Relaxed structures from a DFT study of V(NMe2)4 adsorbed on bare Cu(111)

They can include metastable forms and reference structures, such as a clean host or a free molecule. Learned potentials proposed many of the starting structures, and made any amorphous part.

A slab (C8Cu64H24N4V, net moment 1 μB), relaxed in r2SCAN+rVV10 with the first 32 atoms held:
101
Lattice="10.07 0 0 -5.035 8.7209 0 0 0 27" pbc="T T F"
Cu 0 1.454 5
Cu 2.518 1.454 5
Cu 5.035 1.454 5
Cu 7.553 1.454 5
Cu -1.259 3.634 5
Cu 1.259 3.634 5
Cu 3.776 3.634 5
Cu 6.294 3.634 5
Cu -2.518 5.814 5
Cu 0 5.814 5
Cu 2.518 5.814 5
Cu 5.035 5.814 5
Cu -3.776 7.994 5
Cu -1.259 7.994 5
Cu 1.259 7.994 5
Cu 3.776 7.994 5
Cu 1.259 0.727 7.056
Cu 3.776 0.727 7.056
Cu 6.294 0.727 7.056
Cu 8.811 0.727 7.056
Cu 0 2.907 7.056
Cu 2.518 2.907 7.056
Cu 5.035 2.907 7.056
Cu 7.553 2.907 7.056
Cu -1.259 5.087 7.056
Cu 1.259 5.087 7.056
Cu 3.776 5.087 7.056
Cu 6.294 5.087 7.056
Cu -2.518 7.267 7.056
Cu 0 7.267 7.056
Cu 2.518 7.267 7.056
Cu 5.035 7.267 7.056
Cu 2.459 0.015 9.12
Cu 5 0.024 9.082
Cu 7.515 0.025 9.082
Cu 10.052 0.012 9.122
Cu 1.221 2.22 9.122
Cu 3.738 2.198 9.084
Cu 6.255 2.208 9.089
Cu 8.777 2.197 9.081
Cu -0.014 4.362 9.134
Cu 2.459 4.366 9.133
Cu 4.999 4.385 9.081
Cu 7.514 4.386 9.079
Cu -1.295 6.558 9.08
Cu 1.224 6.561 9.083
Cu 3.741 6.56 9.083
Cu 6.253 6.599 9.131
Cu -0.074 1.483 11.111
Cu 2.493 1.482 11.114
Cu 4.995 1.479 11.119
Cu 7.495 1.48 11.112
Cu -1.342 3.651 11.093
Cu 3.764 3.654 11.1
Cu 6.246 3.664 11.131
Cu -2.565 5.835 11.088
Cu -0.041 5.849 11.09
Cu 2.467 5.846 11.1
Cu 4.981 5.835 11.1
Cu -1.276 8.022 11.087
Cu 1.211 8.022 11.127
Cu 3.695 8.014 11.095
Cu 1.221 3.603 11.363
Cu -3.836 8.072 11.355
N 1.19 3.591 13.399
N -3.772 8.149 13.391
H 8.49 0.896 13.467
H -0.922 3.816 13.522
H -0.012 5.336 13.492
H -2.504 6.453 13.506
H -1.65 8.005 13.461
H 3.986 1.968 13.592
H 3.281 3.95 13.561
H 4.229 7.701 13.599
H 2.273 5.39 13.676
H 5.303 6.313 13.733
V 1.196 1.513 13.822
C -0.005 4.301 13.871
C -2.538 7.499 13.852
C 2.335 4.325 13.952
C 5.197 7.379 13.984
C 8.474 1.258 14.499
H 7.82 2.142 14.517
C 3.936 1.69 14.65
H 4.558 0.794 14.779
H -2.482 7.485 14.95
N -0.263 1.591 14.964
H -0.026 4.358 14.968
H 8.018 0.484 15.132
N 2.57 1.432 15.066
H 2.353 4.257 15.052
H 5.193 7.475 15.082
H 4.384 2.502 15.24
C -0.323 2.171 16.29
H -1.104 2.94 16.339
C 2.536 0.906 16.415
H 3.296 0.125 16.546
H 1.563 0.479 16.648
H 0.625 2.628 16.568
H -0.579 1.406 17.037
H 2.759 1.695 17.149

A slab (C8Cu64H24N4V, net moment 1 μB), relaxed in r2SCAN+rVV10 with the first 32 atoms held:
101
Lattice="10.07 0 0 -5.035 8.7209 0 0 0 27" pbc="T T F"
Cu 0 1.454 5
Cu 2.518 1.454 5
Cu 5.035 1.454 5
Cu 7.553 1.454 5
Cu -1.259 3.634 5
Cu 1.259 3.634 5
Cu 3.776 3.634 5
Cu 6.294 3.634 5
Cu -2.518 5.814 5
Cu 0 5.814 5
Cu 2.518 5.814 5
Cu 5.035 5.814 5
Cu -3.776 7.994 5
Cu -1.259 7.994 5
Cu 1.259 7.994 5
Cu 3.776 7.994 5
Cu 1.259 0.727 7.056
Cu 3.776 0.727 7.056
Cu 6.294 0.727 7.056
Cu 8.811 0.727 7.056
Cu 0 2.907 7.056
Cu 2.518 2.907 7.056
Cu 5.035 2.907 7.056
Cu 7.553 2.907 7.056
Cu -1.259 5.087 7.056
Cu 1.259 5.087 7.056
Cu 3.776 5.087 7.056
Cu 6.294 5.087 7.056
Cu -2.518 7.267 7.056
Cu 0 7.267 7.056
Cu 2.518 7.267 7.056
Cu 5.035 7.267 7.056
Cu 2.474 0.017 9.066
Cu 4.995 0.022 9.076
Cu 7.515 0.022 9.076
Cu 10.033 0.02 9.073
Cu 1.216 2.236 9.125
Cu 3.739 2.204 9.08
Cu 6.26 2.206 9.083
Cu 8.776 2.208 9.08
Cu 2.458 4.368 9.132
Cu 4.999 4.383 9.08
Cu 7.522 4.382 9.081
Cu -1.271 6.54 9.129
Cu 1.198 6.549 9.133
Cu 3.727 6.552 9.085
Cu 6.253 6.56 9.077
Cu -0.007 4.401 9.225
Cu -0.069 1.457 11.078
Cu 2.481 1.457 11.068
Cu 4.996 1.486 11.102
Cu 7.495 1.481 11.12
Cu -1.342 3.645 11.104
Cu 3.753 3.665 11.096
Cu 6.238 3.657 11.122
Cu -2.599 5.837 11.084
Cu 2.457 5.83 11.119
Cu 4.978 5.837 11.111
Cu -3.834 8.016 11.102
Cu -1.321 8.045 11.076
Cu 1.214 8.046 11.081
Cu 3.722 8.018 11.086
Cu 1.226 3.634 11.421
Cu -0.067 5.879 11.44
H 0.379 1.336 13.344
H 2.583 7.403 13.313
H 2.746 1.657 13.43
H -2.506 6.133 13.39
N 1.326 3.219 13.525
H 3.442 3.275 13.612
N -0.394 6.152 13.554
H -1.127 8.133 13.576
H -0.716 2.658 13.726
H -1.796 4.561 13.731
H 4.212 6.853 13.694
H 0.626 8.007 13.702
C 0.285 2.269 13.928
C 2.613 2.636 13.919
C -1.705 5.627 13.955
C -0.309 7.541 14.014
C 3.206 7.001 14.117
V 1.01 5.017 14.296
N 2.669 5.764 14.633
H 3.281 7.759 14.914
H 0.377 2.001 14.99
H 2.659 2.468 15.007
H -1.883 5.797 15.026
H -0.4 7.594 15.11
H 4.492 4.859 15.154
C 3.562 5.203 15.629
H -1.015 3.393 15.838
H 3.101 4.358 16.14
N 0.441 4.905 16.084
H 3.834 5.957 16.38
C -0.571 4.011 16.614
H 1.549 6.578 16.722
H -1.382 4.576 17.094
C 0.819 5.868 17.104
H -0.146 3.344 17.379
H -0.057 6.433 17.454
H 1.244 5.363 17.984

A slab (C8Cu64H24N4V, net moment 1.6 μB), relaxed in r2SCAN+rVV10 with the first 32 atoms held:
101
Lattice="10.07 0 0 -5.035 8.7209 0 0 0 27" pbc="T T F"
Cu 0 1.454 5
Cu 2.518 1.454 5
Cu 5.035 1.454 5
Cu 7.553 1.454 5
Cu -1.259 3.634 5
Cu 1.259 3.634 5
Cu 3.776 3.634 5
Cu 6.294 3.634 5
Cu -2.518 5.814 5
Cu 0 5.814 5
Cu 2.518 5.814 5
Cu 5.035 5.814 5
Cu -3.776 7.994 5
Cu -1.259 7.994 5
Cu 1.259 7.994 5
Cu 3.776 7.994 5
Cu 1.259 0.727 7.056
Cu 3.776 0.727 7.056
Cu 6.294 0.727 7.056
Cu 8.811 0.727 7.056
Cu 0 2.907 7.056
Cu 2.518 2.907 7.056
Cu 5.035 2.907 7.056
Cu 7.553 2.907 7.056
Cu -1.259 5.087 7.056
Cu 1.259 5.087 7.056
Cu 3.776 5.087 7.056
Cu 6.294 5.087 7.056
Cu -2.518 7.267 7.056
Cu 0 7.267 7.056
Cu 2.518 7.267 7.056
Cu 5.035 7.267 7.056
Cu 2.484 0.02 9.065
Cu 4.997 0.021 9.063
Cu 7.519 0.013 9.071
Cu 10.032 0.013 9.072
Cu 1.228 2.203 9.072
Cu 3.739 2.239 9.116
Cu 6.255 2.204 9.07
Cu 8.776 2.2 9.071
Cu -0.03 4.382 9.07
Cu 7.511 4.382 9.069
Cu 1.257 6.541 9.115
Cu 6.225 6.543 9.114
Cu -1.296 6.564 9.064
Cu 2.509 4.396 9.203
Cu 4.968 4.398 9.201
Cu 3.739 6.526 9.209
Cu -0.058 1.482 11.099
Cu 2.455 1.462 11.069
Cu 5 1.459 11.067
Cu 7.516 1.483 11.097
Cu -1.307 3.647 11.096
Cu 1.169 3.634 11.075
Cu 6.289 3.638 11.075
Cu -2.536 5.84 11.069
Cu -0.078 5.837 11.065
Cu -3.811 8.048 11.065
Cu -1.307 8.022 11.091
Cu 1.199 8.048 11.065
Cu 3.726 8.061 11.082
Cu 3.735 3.615 11.391
Cu 2.409 5.864 11.395
Cu 5.048 5.865 11.395
N 2 6.029 13.443
N 5.442 6.083 13.441
H 0.998 7.893 13.442
H -3.712 7.992 13.422
H 2.688 1.41 13.503
H 4.902 1.463 13.496
H 1.662 2.834 13.538
H 5.854 2.937 13.488
N 3.749 3.235 13.463
H 0.682 4.359 13.513
H 6.829 4.47 13.55
H -0.103 5.921 13.636
H -2.526 6.069 13.646
H 2.741 8.022 13.624
H 4.611 8.041 13.599
C 2.603 2.433 13.906
C 4.944 2.493 13.885
C 0.791 5.354 13.936
C 1.879 7.418 13.906
C 5.499 7.48 13.889
V 3.733 5.186 14.002
C 6.675 5.468 13.953
H 2.549 2.35 15.001
H 5.029 2.426 14.98
H 0.801 5.286 15.035
H 1.737 7.461 14.995
H 5.639 7.542 14.978
H 6.662 5.421 15.052
N 3.734 5.203 15.899
H 3.696 7.316 15.963
H 3.772 3.143 16.327
C 3.72 6.455 16.631
C 3.764 4.104 16.835
H 2.842 6.523 17.292
H 4.612 6.556 17.269
H 2.888 4.123 17.502
H 4.656 4.151 17.479

A slab (C8Cu64H24N4V, net moment 1 μB), relaxed in r2SCAN+rVV10 with the first 32 atoms held:
101
Lattice="10.07 0 0 -5.035 8.7209 0 0 0 27" pbc="T T F"
Cu 0 1.454 5
Cu 2.518 1.454 5
Cu 5.035 1.454 5
Cu 7.553 1.454 5
Cu -1.259 3.634 5
Cu 1.259 3.634 5
Cu 3.776 3.634 5
Cu 6.294 3.634 5
Cu -2.518 5.814 5
Cu 0 5.814 5
Cu 2.518 5.814 5
Cu 5.035 5.814 5
Cu -3.776 7.994 5
Cu -1.259 7.994 5
Cu 1.259 7.994 5
Cu 3.776 7.994 5
Cu 1.259 0.727 7.056
Cu 3.776 0.727 7.056
Cu 6.294 0.727 7.056
Cu 8.811 0.727 7.056
Cu 0 2.907 7.056
Cu 2.518 2.907 7.056
Cu 5.035 2.907 7.056
Cu 7.553 2.907 7.056
Cu -1.259 5.087 7.056
Cu 1.259 5.087 7.056
Cu 3.776 5.087 7.056
Cu 6.294 5.087 7.056
Cu -2.518 7.267 7.056
Cu 0 7.267 7.056
Cu 2.518 7.267 7.056
Cu 5.035 7.267 7.056
Cu 2.48 0.02 9.096
Cu 4.997 0.023 9.098
Cu 7.517 0.022 9.096
Cu 10.034 0.022 9.092
Cu 1.222 2.202 9.1
Cu 3.74 2.202 9.098
Cu 6.257 2.203 9.099
Cu 8.774 2.203 9.102
Cu -0.037 4.378 9.104
Cu 2.479 4.379 9.098
Cu 4.999 4.383 9.096
Cu 7.516 4.379 9.099
Cu -1.297 6.564 9.095
Cu 1.223 6.564 9.093
Cu 3.741 6.563 9.096
Cu 6.255 6.562 9.094
Cu -0.047 1.474 11.125
Cu 2.475 1.477 11.126
Cu 4.989 1.483 11.134
Cu 7.503 1.48 11.13
Cu -1.309 3.659 11.142
Cu 1.216 3.657 11.14
Cu 3.735 3.66 11.128
Cu 6.244 3.661 11.132
Cu -2.569 5.842 11.117
Cu -0.046 5.845 11.113
Cu 2.474 5.84 11.114
Cu 4.989 5.841 11.131
Cu -3.826 8.021 11.127
Cu -1.304 8.027 11.128
Cu 1.213 8.026 11.122
Cu 3.733 8.024 11.124
H 1.257 3.502 13.32
H -1.271 3.726 13.403
H 1.913 6.262 13.59
H -1.508 6.429 13.636
H -1.408 8.194 13.774
H 2.348 7.949 13.919
H 3.513 6.652 14.246
C 2.444 6.914 14.293
H -2.851 7.341 14.349
C -1.753 7.274 14.285
C 1.232 3.627 14.432
C -1.145 3.822 14.509
H 2.18 4.081 14.725
H 1.176 2.608 14.844
N 0.115 4.442 14.822
H -1.223 2.803 14.914
H -1.984 4.417 14.876
N 1.915 6.761 15.63
N -1.154 7.112 15.589
V 0.264 5.95 15.929
H 3.924 0.461 16.035
H 2.454 8.703 16.277
C -1.45 8.228 16.465
H 3.638 7.436 16.633
C 2.561 7.649 16.574
H -2.533 8.314 16.636
H -0.962 8.095 17.432
H 2.131 7.527 17.569
N 0.187 5.49 17.733
H 2.225 5.006 17.817
H -1.883 5.749 17.921
C 1.31 4.86 18.395
H 1.155 3.778 18.522
C -1.053 5.28 18.45
H -1.282 4.211 18.569
H 1.467 5.287 19.396
H -0.999 5.714 19.459

A slab (C8Cu64H24N4V, net moment 1 μB), relaxed in rev-vdW-DF2 with the first 32 atoms held:
101
Lattice="10.204 0 0 -5.102 8.8369 0 0 0 27.3591" pbc="T T F"
Cu 0 1.473 5.066
Cu 2.551 1.473 5.066
Cu 5.102 1.473 5.066
Cu 7.653 1.473 5.066
Cu -1.276 3.682 5.066
Cu 1.276 3.682 5.066
Cu 3.826 3.682 5.066
Cu 6.378 3.682 5.066
Cu -2.551 5.891 5.066
Cu 0 5.891 5.066
Cu 2.551 5.891 5.066
Cu 5.102 5.891 5.066
Cu -3.826 8.1 5.066
Cu -1.276 8.1 5.066
Cu 1.276 8.1 5.066
Cu 3.826 8.1 5.066
Cu 1.276 0.737 7.15
Cu 3.826 0.737 7.15
Cu 6.378 0.737 7.15
Cu 8.928 0.737 7.15
Cu 0 2.946 7.15
Cu 2.551 2.946 7.15
Cu 5.102 2.946 7.15
Cu 7.653 2.946 7.15
Cu -1.276 5.155 7.15
Cu 1.276 5.155 7.15
Cu 3.826 5.155 7.15
Cu 6.378 5.155 7.15
Cu -2.551 7.364 7.15
Cu 0 7.364 7.15
Cu 2.552 7.364 7.15
Cu 5.102 7.364 7.15
Cu 2.51 0.014 9.183
Cu 5.065 0.02 9.194
Cu 7.618 0.021 9.194
Cu 10.171 0.018 9.189
Cu 3.792 2.231 9.198
Cu 6.345 2.233 9.203
Cu 8.896 2.237 9.198
Cu 1.235 2.266 9.242
Cu 5.069 4.439 9.2
Cu 7.625 4.438 9.2
Cu -1.282 6.624 9.247
Cu 3.78 6.636 9.202
Cu 6.34 6.646 9.195
Cu 2.494 4.424 9.251
Cu -0.002 4.458 9.35
Cu 1.218 6.633 9.252
Cu -0.062 1.473 11.216
Cu 2.517 1.474 11.212
Cu 3.804 3.709 11.245
Cu -2.624 5.912 11.227
Cu -1.332 8.145 11.22
Cu 1.237 8.147 11.227
Cu 3.778 8.122 11.229
Cu 5.065 1.502 11.252
Cu 7.601 1.496 11.269
Cu -1.353 3.692 11.254
Cu 6.326 3.703 11.275
Cu 2.494 5.901 11.265
Cu 5.051 5.911 11.259
Cu -3.878 8.119 11.254
Cu 1.245 3.68 11.595
Cu -0.057 5.949 11.611
H 0.297 1.41 13.501
H 2.657 7.41 13.522
H 2.68 1.644 13.62
H -2.472 6.237 13.591
H -1.055 8.22 13.742
H 3.437 3.245 13.831
N 1.31 3.26 13.76
N -0.353 6.217 13.781
H -0.761 2.762 13.936
H 4.29 6.827 13.894
H 0.705 8.064 13.904
H -1.791 4.644 13.954
C 0.233 2.329 14.124
C 2.583 2.623 14.133
C -1.682 5.718 14.173
C -0.251 7.619 14.212
C 3.283 6.998 14.327
V 1.042 5.066 14.533
N 2.727 5.77 14.856
H 3.382 7.764 15.127
H 0.315 2.013 15.183
H 2.63 2.43 15.225
H -1.871 5.899 15.249
H -0.362 7.702 15.312
H 4.55 4.834 15.366
C 3.619 5.186 15.849
H -0.946 3.442 16.129
N 0.485 4.997 16.332
H 3.147 4.336 16.357
H 3.904 5.937 16.611
C -0.51 4.096 16.891
H 1.603 6.694 16.926
C 0.877 5.981 17.333
H -1.339 4.662 17.361
H -0.067 3.456 17.68
H -0.002 6.553 17.691
H 1.322 5.489 18.221

A slab (C8Cu64H24N4V, net moment 0.6 μB), relaxed in vdW-DF2 with the first 32 atoms held:
101
Lattice="10.6168 0 0 -5.3084 9.1944 0 0 0 28.4661" pbc="T T F"
Cu 0 1.533 5.271
Cu 2.655 1.533 5.271
Cu 5.308 1.533 5.271
Cu 7.963 1.533 5.271
Cu -1.327 3.831 5.271
Cu 1.327 3.831 5.271
Cu 3.981 3.831 5.271
Cu 6.636 3.831 5.271
Cu -2.655 6.13 5.271
Cu 0 6.13 5.271
Cu 2.655 6.13 5.271
Cu 5.308 6.13 5.271
Cu -3.981 8.428 5.271
Cu -1.327 8.428 5.271
Cu 1.327 8.428 5.271
Cu 3.981 8.428 5.271
Cu 1.327 0.766 7.439
Cu 3.981 0.766 7.439
Cu 6.636 0.766 7.439
Cu 9.289 0.766 7.439
Cu 0 3.065 7.439
Cu 2.655 3.065 7.439
Cu 5.308 3.065 7.439
Cu 7.963 3.065 7.439
Cu -1.327 5.363 7.439
Cu 1.327 5.363 7.439
Cu 3.981 5.363 7.439
Cu 6.636 5.363 7.439
Cu -2.655 7.662 7.439
Cu 0 7.662 7.439
Cu 2.655 7.662 7.439
Cu 5.308 7.662 7.439
Cu 2.629 0.014 9.592
Cu 5.283 0.016 9.59
Cu 7.94 0.015 9.588
Cu 10.594 0.012 9.588
Cu 1.305 2.31 9.586
Cu 3.959 2.311 9.592
Cu 6.61 2.313 9.593
Cu 9.264 2.311 9.587
Cu -0.024 4.61 9.583
Cu 2.634 4.609 9.582
Cu 5.285 4.611 9.593
Cu 7.934 4.612 9.588
Cu -1.355 6.91 9.589
Cu 1.301 6.912 9.583
Cu 3.961 6.911 9.587
Cu 6.612 6.91 9.592
Cu -0.022 1.544 11.733
Cu 7.937 1.546 11.749
Cu -1.356 3.85 11.731
Cu 1.307 3.848 11.731
Cu -0.024 6.139 11.736
Cu 2.629 6.143 11.72
Cu -1.352 8.441 11.748
Cu 1.304 8.444 11.74
Cu 2.633 1.546 11.755
Cu 5.284 1.546 11.758
Cu 3.958 3.843 11.754
Cu 6.611 3.845 11.759
Cu -2.681 6.142 11.755
Cu 5.285 6.143 11.755
Cu -4.005 8.441 11.757
Cu 3.958 8.443 11.75
H 0.064 2.338 14.274
H 2.145 6.109 14.497
H -0.918 7.804 14.486
H -2.475 5.816 14.857
H 2.397 2.37 15.028
H -1.157 3.29 15.124
H 3.771 5.728 15.086
H 3.134 7.382 15.235
C -0.274 2.668 15.267
C 2.866 6.317 15.291
C -0.524 7.662 15.502
H 0.528 7.946 15.502
H -0.565 1.768 15.831
C -2.102 5.845 15.892
N -0.69 6.262 15.929
C 2.033 2.609 16.037
N 0.791 3.399 15.969
H -1.074 8.342 16.169
H -2.225 4.851 16.326
H -2.731 6.547 16.459
H 1.859 1.657 16.562
H 2.811 3.159 16.568
N 2.299 5.98 16.611
V 0.623 5.141 16.692
H 4.156 5.584 17.568
C 3.256 6.202 17.703
H 3.581 7.252 17.724
N 0.183 4.92 18.534
H 0.125 2.811 18.591
H 2.804 5.953 18.662
H 0.108 7.015 18.828
C -0.107 3.661 19.231
C -0.107 6.093 19.37
H -1.166 3.599 19.524
H -1.163 6.114 19.678
H 0.49 3.579 20.152
H 0.504 6.085 20.285

The free adsorbate (C8H24N4V, net moment 1 μB), relaxed in rev-vdW-DF2:
37
C8H24N4V
V 0 0 -0.001
C -0.53 2.095 1.971
N 0.291 1.64 0.863
C 1.563 2.339 0.812
H -0.785 3.169 1.862
H -0.01 1.983 2.944
H -1.468 1.525 2.018
H 2.186 1.951 -0.005
H 2.131 2.232 1.758
H 1.413 3.425 0.646
C 0.022 -2.001 2.134
N 0.708 -1.426 0.992
C 2.124 -1.749 0.993
H -1.038 -1.71 2.137
H 0.471 -1.673 3.094
H 0.074 -3.108 2.113
H 2.281 -2.844 0.914
H 2.632 -1.269 0.146
H 2.622 -1.417 1.926
C 0.837 1.219 -2.526
N 0.849 0.044 -1.673
C 1.179 -1.158 -2.417
H 0.13 1.108 -3.373
H 0.545 2.111 -1.955
H 1.839 1.404 -2.963
H 0.479 -1.327 -3.26
H 1.144 -2.041 -1.764
H 2.197 -1.091 -2.85
C -2.433 -1.563 -0.441
N -1.849 -0.259 -0.183
C -2.761 0.818 -0.526
H -1.713 -2.361 -0.216
H -2.748 -1.673 -1.498
H -3.334 -1.726 0.184
H -2.285 1.795 -0.363
H -3.679 0.774 0.094
H -3.083 0.765 -1.586

The free adsorbate (C8H24N4V, net moment 1 μB), relaxed in vdW-DF2:
37
C8H24N4V
V 0 0 0
C -0.539 2.136 1.995
N 0.29 1.671 0.873
C 1.577 2.382 0.826
H -0.78 3.204 1.886
H -0.024 2.014 2.96
H -1.475 1.578 2.035
H 2.192 2.004 0.008
H 2.142 2.265 1.763
H 1.421 3.46 0.669
C 0.031 -2.034 2.168
N 0.719 -1.454 1.005
C 2.15 -1.791 1.004
H -1.022 -1.749 2.17
H 0.48 -1.699 3.115
H 0.09 -3.132 2.148
H 2.294 -2.88 0.937
H 2.651 -1.328 0.153
H 2.649 -1.451 1.924
C 0.865 1.239 -2.56
N 0.872 0.048 -1.696
C 1.198 -1.167 -2.458
H 0.153 1.133 -3.392
H 0.591 2.125 -1.987
H 1.859 1.407 -2.999
H 0.493 -1.328 -3.288
H 1.168 -2.043 -1.81
H 2.205 -1.095 -2.894
C -2.476 -1.585 -0.438
N -1.879 -0.265 -0.181
C -2.806 0.821 -0.536
H -1.765 -2.377 -0.2
H -2.777 -1.698 -1.491
H -3.375 -1.733 0.177
H -2.338 1.791 -0.369
H -3.719 0.769 0.075
H -3.114 0.764 -1.591
